Relaxed crystal structures

CrTiSbO6 (P-421m), relaxed in r2SCAN+U:
{"group": "P-42_1m", "cell": {"a": 4.618, "c": 9.073}, "sites": [["Ti", "2c", 0, 0.5, 0.0904], ["Cr", "2c", 0, 0.5, 0.4181], ["Sb", "2c", 0, 0.5, 0.7466], ["O", "4e", 0.3056, 0.8056, 0.0827], ["O", "4e", 0.3044, 0.8044, 0.4157], ["O", "4e", 0.3055, 0.8055, 0.7559]]}
